Relaxed structures: P4/mmm SrNb4O6(001) on R-3m CuCrO2(1-102)

2 cells of SrNb4O6(001) on 2 of CuCrO2(1-102), with [1-10] along [11-20]; the film is strained by +1.3% and +0.9% in the plane and −0.4% along its normal. The learned potential PET-MAD placed the film on the substrate, for up to three pairs of terminations. DFT then relaxed up to 6 Å on each side of the interface, with the rest of the substrate held and the rest of the film rigid, and the same atoms of each slab alone.

The interface (16 Cr, 16 Cu, 16 Nb, 56 O and 4 Sr atoms), relaxed in r2SCAN+rVV10:
108
Lattice="5.9385 0 0 0 5.962 0 0 0 48" pbc="T T F"
O 0.002 3.904 6.969
O 2.971 3.904 6.969
Cu 0.001 5.671 7.538
Cu 2.971 5.671 7.538
Cr 1.486 2.896 7.557
Cr 4.455 2.896 7.557
O 2.968 1.534 7.932
O 5.937 1.534 7.932
O 1.485 3.154 9.474
O 4.454 3.154 9.474
Cr 2.968 1.928 9.915
Cr 5.938 1.928 9.915
Cu 1.486 4.929 9.967
Cu 4.455 4.929 9.967
O 1.484 0.74 10.448
O 4.453 0.74 10.448
O 0 2.414 11.859
O 2.969 2.414 11.859
Cr 1.485 1.199 12.374
Cr 4.454 1.199 12.374
Cu 0 4.18 12.374
Cu 2.969 4.18 12.374
O 0 5.946 12.889
O 2.969 5.946 12.889
O 1.485 1.718 14.291
O 4.454 1.718 14.291
Cr 0 0.502 14.806
Cr 2.969 0.502 14.806
Cu 1.485 3.484 14.806
Cu 4.454 3.484 14.806
O 1.485 5.25 15.32
O 4.454 5.25 15.32
O 0 1.021 16.723
O 2.969 1.021 16.723
Cu 0 2.787 17.238
Cu 2.969 2.787 17.238
Cr 1.485 5.768 17.238
Cr 4.454 5.768 17.238
O 0 4.553 17.752
O 2.969 4.553 17.752
O 1.485 0.324 19.155
O 4.454 0.324 19.155
Cu 1.485 2.09 19.669
Cu 4.454 2.09 19.669
Cr 0 5.071 19.669
Cr 2.969 5.071 19.669
O 1.502 3.859 20.18
O 4.437 3.858 20.173
O 5.937 5.527 21.588
O 2.968 5.563 21.608
Cu 0.005 1.33 22.008
Cr 1.494 4.331 22.117
Cr 4.441 4.322 22.108
Cu 2.963 1.361 22.169
O 0.002 3.095 22.395
O 2.963 3.131 22.71
O 4.476 4.809 24.043
O 1.466 4.819 24.07
Cu 4.577 0.692 24.253
Cu 1.382 0.69 24.375
Cr 0 3.446 24.357
Cr 2.975 3.615 24.68
O 1.505 2.382 25.146
O 4.444 2.366 25.081
Sr 3.199 1.046 26.843
O 3.008 4.149 26.754
O 5.801 0.461 26.944
Sr 0.189 3.965 27.097
O 1.585 2.36 28.569
O 4.596 2.474 28.61
Nb 0.159 0.948 28.702
Nb 3.119 3.981 28.706
O 1.598 5.402 28.873
O 4.494 5.351 28.969
O 0.023 0.988 30.646
O 2.958 3.689 30.613
Sr 3.087 0.96 30.782
Sr 0.102 3.888 30.836
O 1.537 2.374 32.543
O 4.506 2.377 32.541
O 1.537 5.358 32.541
O 4.506 5.355 32.543
Nb 0.051 0.885 32.724
Nb 3.021 3.866 32.724
O 3.021 0.884 34.749
Nb 1.536 2.378 34.661
Nb 4.507 2.375 34.659
O 0.051 3.866 34.749
Nb 1.538 5.356 34.659
Nb 4.505 5.359 34.661
Nb 0.052 0.883 36.781
O 1.535 2.376 36.781
O 4.508 2.375 36.781
Nb 3.022 3.864 36.781
O 1.539 5.356 36.781
O 4.504 5.357 36.781
O 3.022 0.883 38.81
O 0.053 3.864 38.81
Nb 1.534 2.373 38.972
Nb 4.51 2.373 38.971
Nb 1.541 5.354 38.971
Nb 4.503 5.354 38.972
Nb 0.056 0.891 40.873
Nb 3.025 3.872 40.873
O 1.536 2.376 41
O 4.509 2.38 40.998
O 1.54 5.361 40.998
O 4.505 5.356 41

The strained slab of P4/mmm SrNb4O6(001) alone (16 Nb, 24 O and 4 Sr atoms), relaxed in r2SCAN+rVV10:
44
Lattice="5.9385 0 0 0 5.962 0 0 0 28" pbc="T T F"
O 0.331 0.607 6.903
O 2.749 4.156 6.903
Sr 2.865 0.725 7.253
Sr 0.215 4.038 7.253
O 4.509 2.381 8.541
Nb 0.028 0.92 8.792
O 1.54 2.382 8.785
Nb 3.053 3.844 8.792
O 4.509 5.363 8.793
O 1.541 5.362 9.062
O 5.893 0.997 10.721
O 3.127 3.767 10.721
Sr 3.023 0.886 10.976
Sr 0.074 3.887 10.975
O 1.548 2.384 12.648
O 4.517 2.386 12.646
O 1.547 5.367 12.646
O 4.517 5.365 12.648
Nb 0.062 0.894 12.829
Nb 3.031 3.875 12.829
Nb 1.546 2.387 14.766
Nb 4.517 2.385 14.764
Nb 1.548 5.366 14.764
Nb 4.516 5.368 14.766
O 3.031 0.894 14.854
O 0.061 3.875 14.854
Nb 0.063 0.893 16.886
O 1.545 2.386 16.886
O 4.518 2.384 16.885
Nb 3.032 3.874 16.886
O 1.549 5.365 16.885
O 4.514 5.367 16.886
O 3.032 0.893 18.915
O 0.063 3.874 18.915
Nb 1.544 2.383 19.077
Nb 4.52 2.382 19.075
Nb 1.551 5.363 19.075
Nb 4.513 5.364 19.077
Nb 0.066 0.9 20.977
Nb 3.035 3.881 20.977
O 1.546 2.385 21.104
O 4.519 2.389 21.102
O 1.55 5.371 21.102
O 4.515 5.366 21.104

The interface (16 Cr, 16 Cu, 16 Nb, 56 O and 4 Sr atoms), relaxed in r2SCAN+rVV10:
108
Lattice="5.9385 0 0 0 5.962 0 0 0 48" pbc="T T F"
O 0.002 3.904 6.875
O 2.971 3.904 6.875
Cu 0.001 5.671 7.445
Cu 2.971 5.671 7.445
Cr 1.486 2.896 7.463
Cr 4.455 2.896 7.463
O 2.968 1.534 7.839
O 5.937 1.534 7.839
O 1.485 3.154 9.38
O 4.454 3.154 9.38
Cr 2.968 1.928 9.822
Cr 5.938 1.928 9.822
Cu 1.486 4.929 9.874
Cu 4.455 4.929 9.874
O 1.484 0.74 10.355
O 4.453 0.74 10.355
O 0 2.414 11.766
O 2.969 2.414 11.766
Cr 1.485 1.199 12.28
Cr 4.454 1.199 12.28
Cu 0 4.18 12.28
Cu 2.969 4.18 12.28
O 0 5.946 12.795
O 2.969 5.946 12.795
O 1.485 1.718 14.197
O 4.454 1.718 14.197
Cr 0 0.502 14.712
Cr 2.969 0.502 14.712
Cu 1.485 3.484 14.712
Cu 4.454 3.484 14.712
O 1.485 5.25 15.227
O 4.454 5.25 15.227
O 0 1.021 16.629
O 2.969 1.021 16.629
Cu 0 2.787 17.144
Cu 2.969 2.787 17.144
Cr 1.485 5.768 17.144
Cr 4.454 5.768 17.144
O 0 4.553 17.658
O 2.969 4.553 17.658
O 1.485 0.324 19.061
O 4.454 0.324 19.061
Cu 1.485 2.09 19.576
Cu 4.454 2.09 19.576
Cr 0 5.071 19.576
Cr 2.969 5.071 19.576
O 1.485 3.858 20.079
O 4.454 3.859 20.095
O 2.971 5.578 21.486
O 5.937 5.578 21.486
Cu 0 1.389 21.975
Cu 2.97 1.389 21.975
Cr 1.485 4.36 22.001
Cr 4.454 4.369 22.006
O 2.973 3.163 22.488
O 5.935 3.163 22.488
O 1.485 4.778 23.934
O 4.454 4.833 23.996
Cu 1.483 0.609 24.146
Cu 4.455 0.686 24.168
Cr 2.99 3.545 24.416
Cr 5.918 3.545 24.416
O 1.485 2.338 24.703
O 4.454 2.385 24.713
O 0.012 3.867 26.54
O 2.958 3.867 26.54
O 0.02 0.848 26.707
O 2.949 0.848 26.706
Nb 4.454 5.39 26.718
Nb 1.485 2.289 26.787
Nb 2.977 3.85 28.637
Nb 5.931 3.849 28.637
Nb 2.985 0.845 28.723
Nb 5.923 0.845 28.723
O 4.454 2.362 28.798
O 1.485 5.319 28.807
O 0 0.856 30.844
O 2.969 0.857 30.844
Nb 1.484 2.358 30.835
O 2.97 3.837 30.803
O 5.937 3.838 30.804
Nb 4.453 5.318 30.839
O 4.454 2.347 32.849
O 1.485 5.328 32.849
Nb 0 0.859 32.933
Nb 2.97 0.858 32.934
Nb 0.001 3.839 32.934
Nb 2.969 3.84 32.933
Nb 1.485 2.347 34.869
Nb 4.455 5.328 34.869
O 2.972 0.858 35.052
O 5.938 0.858 35.05
O 0.003 3.839 35.052
O 2.969 3.839 35.05
Sr 4.491 2.381 36.739
Sr 1.522 5.362 36.739
O 1.449 2.318 36.977
O 4.418 5.299 36.977
O 0.017 0.886 38.893
O 3.055 0.954 38.918
Nb 1.553 2.428 38.91
O 0.086 3.935 38.918
O 2.986 3.867 38.893
Nb 4.523 5.409 38.91
Sr 4.628 2.534 40.482
Sr 1.658 5.515 40.482
O 1.341 2.209 40.826
O 4.31 5.19 40.826

The strained slab of P4/mmm SrNb4O6(001) alone (16 Nb, 24 O and 4 Sr atoms), relaxed in r2SCAN+rVV10:
44
Lattice="5.9385 0 0 0 5.962 0 0 0 28" pbc="T T F"
O 0.004 0.87 6.936
O 2.973 0.87 6.936
O 0.004 3.852 6.936
O 2.973 3.852 6.936
Nb 1.489 2.364 7.04
Nb 4.459 5.344 7.04
Nb 0.004 0.872 8.958
Nb 2.974 0.87 8.958
Nb 0.006 3.849 8.958
Nb 2.971 3.851 8.958
O 4.458 2.362 9.092
O 1.488 5.342 9.092
O 0.003 0.87 11.117
O 2.973 0.871 11.117
Nb 1.488 2.361 11.129
O 0.004 3.852 11.117
O 2.972 3.851 11.117
Nb 4.457 5.342 11.132
O 4.458 2.36 13.139
O 1.489 5.341 13.139
Nb 0.004 0.872 13.222
Nb 2.974 0.871 13.223
Nb 0.005 3.852 13.223
Nb 2.974 3.853 13.222
Nb 1.49 2.361 15.158
Nb 4.459 5.342 15.158
O 0.004 0.872 15.339
O 2.977 0.871 15.341
O 0.007 3.852 15.341
O 2.973 3.853 15.339
Sr 4.495 2.394 17.029
Sr 1.526 5.376 17.029
O 1.453 2.331 17.266
O 4.422 5.312 17.266
O 0.021 0.899 19.182
O 3.06 0.967 19.207
Nb 1.558 2.441 19.199
O 0.09 3.948 19.207
O 2.99 3.88 19.182
Nb 4.527 5.422 19.199
Sr 4.632 2.547 20.771
Sr 1.663 5.528 20.771
O 1.345 2.222 21.116
O 4.315 5.203 21.116
